Relaxed structures: I41/a BaMoO4(112) on R-3c Ba3W2O9(11-23)

2 cells of BaMoO4(112) on 1 of Ba3W2O9(11-23), with [11-1] along [01-1-1]; the film is strained by +2.9% and −1.2% in the plane and −0.6% along its normal. The learned potential PET-MAD placed the film on the substrate, for up to three pairs of terminations. DFT then relaxed up to 6 Å on each side of the interface, with the rest of the substrate held and the rest of the film rigid, and the same atoms of each slab alone.

The interface (60 Ba, 24 Mo, 204 O and 24 W atoms), relaxed in r2SCAN+rVV10:
312
Lattice="7.4355 0 0 -0.5753 16.0933 0 0 0 56" pbc="T T F"
O 3.877 14.626 7.176
O 1.088 14.012 8.047
W 2.544 15.011 8.277
O 2.795 0.661 8.393
O 3.672 3.433 8.457
O 4.86 6.156 8.652
Ba 5.936 13.717 8.716
O -0.318 11.528 8.876
O 4.727 10.418 9.274
W 4.267 4.713 9.53
Ba 1.237 2.838 9.586
O 0.395 9.067 9.602
O 7.195 0.211 9.658
O 2.369 5.433 9.761
Ba 3.358 8.235 9.84
O 3.258 14.51 9.85
O 5.875 3.955 10.044
W 6.401 10.197 9.995
Ba 1.838 12.053 10.208
Ba 4.689 1.318 10.345
Ba 7 6.663 10.38
O 5.688 8.723 11.056
O 3.372 3.56 11.18
O 0.39 14.213 11.183
O 2.017 0.727 11.294
O 4.351 5.903 11.307
W -0.159 15.944 11.308
O 6.909 11.175 11.45
O 0.88 4.427 11.817
W 2.47 5.317 11.826
O 1.944 7.062 11.896
O 2.905 9.931 11.922
O 6.988 1.618 11.993
O 4.106 12.485 12
O 5.44 15.367 11.962
Ba 5.589 3.981 12.949
O 4.508 1.24 13.044
O 6.708 6.639 13.131
Ba 0.4 9.363 13.111
W 3.611 11.142 13.088
Ba 2.697 14.683 13.112
O 1.713 11.994 13.197
Ba 6.447 13.122 13.443
O 0.011 15.846 13.409
O 3.057 5.018 13.516
W 6.114 0.565 13.565
Ba 1.824 2.372 13.593
Ba 4.181 7.733 13.637
O 5.177 10.406 13.616
O 6.742 1.835 14.691
O 2.722 10.131 14.68
O 3.723 12.479 14.68
O 5.044 15.319 14.682
O 0.4 4.629 14.79
W -0.087 6.376 14.805
O 1.504 7.246 14.781
O 0.222 11.036 15.288
W 1.813 11.905 15.264
O 1.326 13.652 15.279
O 2.994 0.354 15.378
O 4.117 2.962 15.387
O 5.439 5.803 15.389
O 6.44 8.151 15.389
O 3.939 7.838 16.434
Ba 4.986 10.553 16.432
W 3.63 1.622 16.508
Ba 2.722 5.148 16.465
O 6.137 13.223 16.533
Ba -0.118 15.929 16.465
O 1.721 2.436 16.595
O 0.005 6.337 16.88
O 2.449 11.643 16.942
O 5.222 0.935 17.041
Ba 6.439 3.625 17.01
W 5.531 7.151 16.967
Ba 1.269 8.937 17.01
Ba 3.6 14.313 17.043
O 2.722 0.622 18.086
O 3.723 2.97 18.086
O 5.044 5.811 18.088
O 6.167 8.419 18.097
O -0.176 11.214 18.196
W 6.773 12.961 18.211
O 0.929 13.831 18.187
O 0.222 1.527 18.694
W 1.813 2.397 18.67
O 1.326 4.144 18.685
O 2.419 6.938 18.784
O 3.542 9.547 18.793
O 4.863 12.387 18.795
O 5.864 14.736 18.795
Ba 4.986 1.044 19.838
O 3.364 14.422 19.84
O 6.137 3.715 19.939
Ba -0.118 6.42 19.871
W 3.055 8.206 19.914
Ba 2.147 11.733 19.871
O 1.145 9.021 20.001
O 2.449 2.134 20.348
O 6.865 12.921 20.286
Ba 3.6 4.805 20.449
O 4.647 7.519 20.447
Ba 5.864 10.209 20.416
W 4.956 13.736 20.373
Ba 0.693 15.522 20.416
O 2.147 7.206 21.492
O 3.148 9.555 21.492
O 4.469 12.395 21.494
O 5.592 15.004 21.503
O 7.26 1.705 21.602
W 6.773 3.452 21.617
O 0.929 4.322 21.593
O 7.082 8.111 22.1
W 1.238 8.981 22.076
O 0.751 10.728 22.091
O 3.542 0.038 22.199
O 4.863 2.879 22.201
O 5.864 5.227 22.201
O 1.844 13.523 22.19
Ba 6.753 12.971 23.249
Ba 2.152 2.199 23.268
O 3.377 4.96 23.266
Ba 4.437 7.66 23.258
W 2.517 14.771 23.299
O 0.58 15.55 23.361
O 5.459 10.407 23.572
O 6.854 3.43 23.69
Ba 5.873 0.73 23.831
W 4.957 4.242 23.794
O 1.868 8.719 23.758
O 4.097 14.057 23.822
Ba 0.716 5.989 23.867
Ba 2.945 11.385 23.983
O 1.602 13.734 24.85
O 3.163 0.008 24.861
O 4.455 2.923 24.921
O 5.583 5.513 24.926
O 6.616 8.337 25.082
O 0.267 10.969 25.137
W 6.137 10.065 25.23
O 0.761 1.148 25.399
O 6.501 14.626 25.444
W 0.653 15.5 25.414
O 1.826 3.989 25.597
O 4.207 9.545 25.806
O 5.162 11.867 25.95
O 2.904 6.677 26.094
Ba 3.882 14.262 26.563
O 5.482 0.734 26.66
Ba 6.51 3.693 26.91
W 2.171 5.146 26.913
O 0.509 6.08 26.853
Ba 1.446 8.663 26.896
O 1.293 15.199 27.072
O 2.687 11.573 27.227
Ba 2.914 1.807 27.253
Ba 5.222 7.158 27.299
O 6.308 9.996 27.251
W 4.315 10.791 27.442
Ba -0.039 12.739 27.356
O 3.905 4.679 27.53
O 0.322 1.466 28.003
W 6.242 0.603 28.295
O 5.933 14.845 28.284
O 1.499 4.159 28.364
O 3.925 9.322 28.432
O 4.986 11.831 28.761
O 3.528 15.896 28.86
O 5.376 2.096 29.029
O 2.899 7.083 29.239
O -0.164 7.749 29.279
O 6.04 5.28 29.562
O 1.682 9.947 29.693
O 2.442 1.709 30.145
O -0.014 13.149 30.051
O 7.089 0.184 30.231
Ba 3.51 4.371 30.201
Mo 2.639 8.519 30.286
Mo 7.118 6.394 30.443
Ba 6.481 10.157 30.431
Mo 3.463 0.286 30.478
Ba 2.797 12.377 30.552
O 4.642 14.121 30.591
Mo 6.338 14.497 30.627
Ba -0.015 2.785 30.681
O 1.007 5.338 31.008
O 4.072 9.029 31.198
O 1.972 15.053 31.215
O 4.709 0.852 31.544
O 1.54 7.876 31.501
O 6.274 6.969 31.873
O 5.399 3.899 32.148
O 5.101 11.757 32.121
O 6.593 14.595 32.367
O 2.27 3.516 32.901
O 1.907 11.597 32.913
O 0.112 1.772 33.172
O -0.263 9.8 33.167
Ba 1.399 6.281 33.741
O 2.733 0.771 33.833
Mo 5.163 4.329 33.839
Ba 5.02 8.347 33.849
Mo 5.005 12.296 33.803
Ba 5.463 0.235 33.907
Mo 1.67 2.185 33.901
O 4.031 5.705 33.914
O 2.387 8.862 33.906
Mo 1.291 10.243 33.898
O 3.923 13.703 33.887
Ba 1.261 14.305 33.868
O 6.719 4.857 34.506
O 6.58 12.7 34.508
O 4.667 2.882 34.738
O 4.379 10.929 34.738
O -0.123 7.886 35.44
O -0.411 15.933 35.44
O 1.464 2.686 35.594
O 1.176 10.733 35.594
O 4.114 7.683 36.297
O 3.827 15.73 36.297
O 1.944 5.859 36.514
O 1.657 13.905 36.514
O 4.643 4.914 37.042
O 4.355 12.961 37.042
Mo 0.048 0.264 37.162
Ba 3.691 2.271 37.181
Ba -0.115 4.274 37.183
Mo 3.527 6.282 37.202
Mo -0.24 8.311 37.162
Ba 3.403 10.318 37.181
Ba -0.403 12.321 37.183
Mo 3.24 14.329 37.202
O 6.364 1.627 37.328
O 6.076 9.674 37.328
O 1.631 0.687 37.849
O 1.343 8.734 37.849
O 6.616 6.906 38.067
O 6.329 14.953 38.067
O 2.114 3.863 38.769
O 1.826 11.91 38.769
O 3.413 6.71 38.923
O 3.125 14.756 38.923
O 6.351 3.66 39.626
O 6.064 11.707 39.626
O 4.181 1.835 39.843
O 3.893 9.882 39.843
O 6.88 0.891 40.371
O 6.592 8.937 40.371
Ba 2.122 0.251 40.512
Mo 5.765 2.258 40.531
Mo 1.997 4.287 40.491
Ba 5.64 6.294 40.51
Ba 1.834 8.297 40.512
Mo 5.477 10.305 40.531
Mo 1.71 12.334 40.491
Ba 5.352 14.341 40.51
O 0.878 5.651 40.657
O 0.59 13.697 40.657
O 3.58 4.711 41.178
O 3.293 12.757 41.178
O 1.418 2.882 41.395
O 1.13 10.929 41.395
O 4.063 7.886 42.098
O 3.775 15.933 42.098
O 5.65 2.686 42.252
O 5.362 10.733 42.252
O 0.865 7.683 42.955
O 0.577 15.73 42.955
O 6.13 5.859 43.172
O 5.843 13.905 43.172
Mo 4.204 0.221 43.819
Ba 4.076 4.209 43.83
O 1.358 4.89 43.785
Mo 3.916 8.267 43.819
Ba 3.789 12.256 43.83
O 1.07 12.936 43.785
Ba 0.424 2.273 43.881
Mo 0.266 6.289 43.871
Ba 0.137 10.319 43.881
Mo -0.021 14.336 43.871
O 3.096 1.589 43.985
O 2.809 9.635 43.985
O 5.758 0.696 44.538
O 5.47 8.742 44.538
O 3.369 6.813 44.67
O 3.081 14.86 44.67
O 6.262 3.913 45.448
O 5.974 11.959 45.448
O 0.143 6.776 45.57
O -0.144 14.823 45.57
O 3.103 3.532 46.27
O 2.815 11.579 46.27
O 0.938 1.608 46.495
O 0.65 9.655 46.495
Ba 2.396 6.009 47.025
Ba 2.108 14.056 47.025
Ba 6.176 0.291 47.138
O 3.565 0.606 47.119
Ba 5.889 8.337 47.138
O 3.278 8.652 47.119
Mo 2.525 2.085 47.173
Mo 6.13 4.296 47.189
Mo 2.238 10.132 47.173
Mo 5.843 12.343 47.189
O 5.018 5.694 47.436
O 4.73 13.74 47.436
O 0.254 4.791 47.822
O -0.034 12.837 47.822
O 5.627 2.822 47.991
O 5.339 10.869 47.991
O 2.279 2.528 48.797
O 1.991 10.575 48.797

The strained slab of I41/a BaMoO4(112) alone (24 Ba, 24 Mo and 96 O atoms), relaxed in r2SCAN+rVV10:
144
Lattice="7.4355 0 0 -0.5753 16.0933 0 0 0 33.6" pbc="T T F"
O 3.511 0.019 6.901
O 3.22 8.057 6.892
O -0.07 7.738 7.739
O -0.352 15.785 7.742
O 5.278 5.792 7.885
O 4.993 13.841 7.886
O 0.514 4.877 8.296
O 0.229 12.924 8.302
Mo 3.295 0.436 8.537
Mo 6.833 6.273 8.537
Mo 3.009 8.481 8.529
Mo 6.547 14.321 8.539
O 2.253 1.913 8.62
Ba 7.087 2.23 8.553
O 1.968 9.958 8.61
Ba 6.802 10.283 8.553
Ba 3.138 4.559 8.662
Ba 2.852 12.61 8.663
O 4.893 0.908 9.192
O 4.608 8.955 9.181
O 2.452 7.029 9.44
O 2.162 15.075 9.442
O 5.39 3.802 10.118
O 5.103 11.851 10.118
O 6.688 6.655 10.277
O 6.4 14.705 10.279
O 2.165 3.764 11.015
O 1.879 11.81 11.015
O 0.059 1.835 11.147
O -0.229 9.882 11.147
O 2.723 0.943 11.697
O 2.435 8.99 11.699
Ba 5.389 0.259 11.809
Mo 5.269 4.285 11.819
Ba 5.101 8.304 11.805
Mo 4.979 12.334 11.82
Mo 1.614 2.31 11.865
O 4.174 5.679 11.921
Ba 1.459 6.362 11.865
Mo 1.327 10.357 11.865
O 3.884 13.727 11.922
Ba 1.17 14.409 11.866
O 6.844 4.705 12.516
O 6.553 12.756 12.518
O 4.668 2.888 12.73
O 4.381 10.935 12.73
O -0.122 7.892 13.432
O -0.41 15.938 13.432
O 1.465 2.692 13.586
O 1.177 10.738 13.586
O 4.115 7.689 14.289
O 3.828 15.735 14.289
O 1.945 5.864 14.507
O 1.658 13.911 14.507
O 4.644 4.919 15.034
O 4.357 12.966 15.034
Mo 0.049 0.269 15.155
Ba 3.692 2.276 15.173
Ba -0.114 4.279 15.176
Mo 3.529 6.287 15.194
Mo -0.238 8.316 15.155
Ba 3.404 10.323 15.173
Ba -0.402 12.326 15.176
Mo 3.241 14.334 15.194
O 6.365 1.633 15.321
O 6.078 9.679 15.321
O 1.632 0.693 15.842
O 1.345 8.739 15.842
O 6.617 6.911 16.059
O 6.33 14.958 16.059
O 2.115 3.868 16.761
O 1.827 11.915 16.761
O 3.414 6.715 16.915
O 3.127 14.762 16.915
O 6.353 3.666 17.618
O 6.065 11.712 17.618
O 4.182 1.841 17.835
O 3.895 9.887 17.835
O 6.881 0.896 18.363
O 6.594 8.943 18.363
Ba 2.123 0.256 18.505
Mo 5.766 2.264 18.523
Mo 1.999 4.293 18.484
Ba 5.641 6.3 18.502
Ba 1.835 8.303 18.505
Mo 5.478 10.31 18.523
Mo 1.711 12.339 18.484
Ba 5.354 14.346 18.502
O 0.879 5.656 18.65
O 0.592 13.703 18.65
O 3.582 4.716 19.171
O 3.294 12.763 19.171
O 1.419 2.888 19.388
O 1.131 10.935 19.388
O 4.064 7.892 20.09
O 3.777 15.938 20.09
O 5.651 2.692 20.244
O 5.364 10.738 20.244
O 0.866 7.689 20.947
O 0.579 15.735 20.947
O 6.132 5.864 21.164
O 5.844 13.911 21.164
Mo 4.205 0.226 21.812
Ba 4.078 4.215 21.823
O 1.359 4.895 21.777
Mo 3.918 8.273 21.812
Ba 3.79 12.261 21.823
O 1.072 12.942 21.777
Ba 0.426 2.278 21.874
Mo 0.268 6.294 21.863
Ba 0.138 10.325 21.874
Mo -0.02 14.341 21.863
O 3.098 1.594 21.977
O 2.81 9.641 21.977
O 5.759 0.701 22.531
O 5.471 8.748 22.531
O 3.37 6.819 22.663
O 3.082 14.865 22.663
O 6.263 3.918 23.44
O 5.976 11.965 23.44
O 0.145 6.782 23.562
O -0.143 14.828 23.562
O 3.104 3.538 24.263
O 2.816 11.584 24.263
O 0.939 1.614 24.487
O 0.651 9.66 24.487
Ba 2.397 6.015 25.017
Ba 2.11 14.061 25.017
Ba 6.177 0.296 25.131
O 3.567 0.611 25.111
Ba 5.89 8.343 25.131
O 3.279 8.658 25.111
Mo 2.527 2.091 25.165
Mo 6.132 4.301 25.182
Mo 2.239 10.137 25.165
Mo 5.844 12.348 25.182
O 5.019 5.699 25.429
O 4.732 13.746 25.429
O 0.255 4.796 25.814
O -0.032 12.843 25.814
O 5.628 2.827 25.984
O 5.34 10.874 25.984
O 2.28 2.533 26.789
O 1.993 10.58 26.789
